Relaxed surfaces of HfMgAs2 (P-3m1)

Miller indices refer to the conventional cell with roughly a = 3.8 Å, c = 6.5 Å. A slab's termination, or an adsorbate's site, needn't be the most stable one. Unless it was free, the lattice is the bulk crystal's, which may come from another functional.

A (01-12) slab (14 As, 7 Hf and 7 Mg atoms), relaxed in r2SCAN:
28
Lattice="3.8213 0 0 0 9.2903 0 0 0 29.6573" pbc="T T F"
As 1.911 1.889 7.502
Hf 0 0.065 8.015
Mg 1.911 4.693 8.042
As 1.911 7.373 7.989
As 0 4.251 9.826
Mg 0 6.984 10.077
Hf 1.911 2.347 10.195
As 0 0.427 10.585
As 1.911 6.626 12.128
Mg 1.911 0.06 12.523
Hf 0 4.747 12.525
As 1.911 2.807 12.853
As 0 8.981 14.469
Mg 0 2.428 14.829
Hf 1.911 7.073 14.829
As 0 5.166 15.188
As 1.911 2.049 16.805
Hf 0 0.109 17.133
Mg 1.911 4.796 17.134
As 1.911 7.521 17.529
As 0 4.429 19.072
Hf 1.911 2.509 19.462
Mg 0 7.162 19.581
As 0 0.605 19.832
Mg 1.911 0.163 21.615
Hf 0 4.791 21.642
As 1.911 6.773 21.668
As 1.911 2.967 22.155

A (01-11) slab (20 As, 10 Hf and 10 Mg atoms), relaxed in r2SCAN:
40
Lattice="7.5568 0 0 1.9324 7.3944 0 0 0 29.7548" pbc="T T F"
Mg 4.915 6.59 8.121
As 7.299 5.993 8.537
As 6.245 2.309 8.654
Hf 7.507 0.08 9.201
As 2.317 1.421 9.156
Hf 8.434 3.648 9.161
As 3.204 5.038 9.203
Mg 4.729 0.805 10.325
Mg 5.671 4.364 10.334
As 7.132 0.114 11.748
As 8.119 3.799 11.716
Hf 2.931 5.165 11.912
Hf 1.979 1.448 11.974
As 4.283 2.827 12.192
As 5.273 6.522 12.151
Mg 6.672 2.21 13.419
Mg 7.641 5.898 13.417
As 1.528 1.573 14.598
As 2.492 5.276 14.613
Hf 3.867 2.953 14.887
Hf 4.829 6.623 14.868
As 6.204 4.3 15.142
As 5.236 0.609 15.157
Mg 1.055 3.678 16.338
Mg 2.024 7.367 16.336
As 3.423 3.054 17.604
As 4.413 6.75 17.562
Hf 4.784 0.734 17.781
Hf 5.765 4.411 17.843
As 7.188 2.068 18.007
As 8.134 5.777 18.039
Mg 2.034 1.377 19.43
Mg 3.025 5.212 19.421
As 4.446 0.761 20.599
Hf 6.813 2.102 20.554
As 5.492 4.539 20.552
Hf 7.818 5.928 20.594
As 2.45 7.268 21.101
As 1.397 3.583 21.218
Mg 3.781 2.986 21.634

A (10-10) slab (10 As, 5 Hf and 5 Mg atoms), relaxed in r2SCAN:
20
Lattice="3.8213 0 0 0 6.5194 0 0 0 30.4438" pbc="T T F"
As 0 4.887 7.539
Mg 1.911 3.253 8.651
Hf 1.911 6.273 8.716
As 0 1.541 9.603
As 1.911 4.884 10.904
Mg 0 3.219 11.87
Hf 0 6.51 11.958
As 1.911 1.599 13.01
As 0 4.916 14.123
Hf 1.911 0 15.222
Mg 1.911 3.26 15.222
As 0 1.603 16.321
As 1.911 4.92 17.434
Hf 0 0.01 18.485
Mg 0 3.301 18.574
As 1.911 1.636 19.54
As 0 4.979 20.841
Hf 1.911 0.246 21.728
Mg 1.911 3.266 21.793
As 0 1.633 22.904

A (01-13) slab (28 As, 14 Hf and 14 Mg atoms), relaxed in r2SCAN:
56
Lattice="7.6427 0 0 -1.9107 11.8773 0 0 0 27.7155" pbc="T T F"
Mg -0.007 1.383 7.699
As 5.732 10.721 7.663
As 1.912 10.76 7.71
Hf 0.029 9.146 8.57
Hf 3.792 9.145 8.568
As 1.91 7.184 8.944
As 5.734 7.232 8.977
As 1.894 1.885 9.415
As 5.745 1.893 9.418
Mg 1.897 4.647 9.523
Mg 5.746 4.676 9.534
Hf 3.821 0.066 10.039
Hf 0.002 0.007 10.299
As 0.016 10.113 10.979
As 3.804 10.114 10.977
Mg 0.01 7.281 11.063
Mg 3.812 7.283 11.056
As 3.821 4.539 11.339
As 0.001 4.543 11.354
Hf 1.918 2.741 12.065
Hf 5.724 2.74 12.066
As 3.823 0.947 12.698
As -0.001 0.944 12.784
Mg 1.925 10.111 12.934
Mg 5.714 10.07 12.956
As 1.912 7.34 13.126
As 5.731 7.334 13.125
Hf 0 5.533 13.858
Hf 3.821 5.533 13.858
As 1.911 3.731 14.591
As 5.731 3.725 14.59
Mg 1.929 0.996 14.759
Mg 5.718 0.954 14.781
As 0.001 10.122 14.931
As 3.82 10.118 15.017
Hf 1.918 8.325 15.65
Hf 5.725 8.324 15.651
As -0.001 6.522 16.362
As 3.822 6.526 16.377
As -0.016 0.952 16.737
As 3.839 0.951 16.738
Mg -0.01 3.785 16.653
Mg 3.831 3.783 16.659
Hf -0.002 11.058 17.416
Hf 3.822 10.999 17.677
Mg 1.896 6.389 18.181
Mg 5.745 6.418 18.193
As 1.897 9.173 18.298
As 5.749 9.18 18.3
As 1.909 3.833 18.738
As 5.732 3.881 18.771
Hf -0.029 1.919 19.146
Hf 3.85 1.921 19.147
As 5.73 0.305 20.006
Mg 0.007 9.682 20.017
As 1.911 0.344 20.052
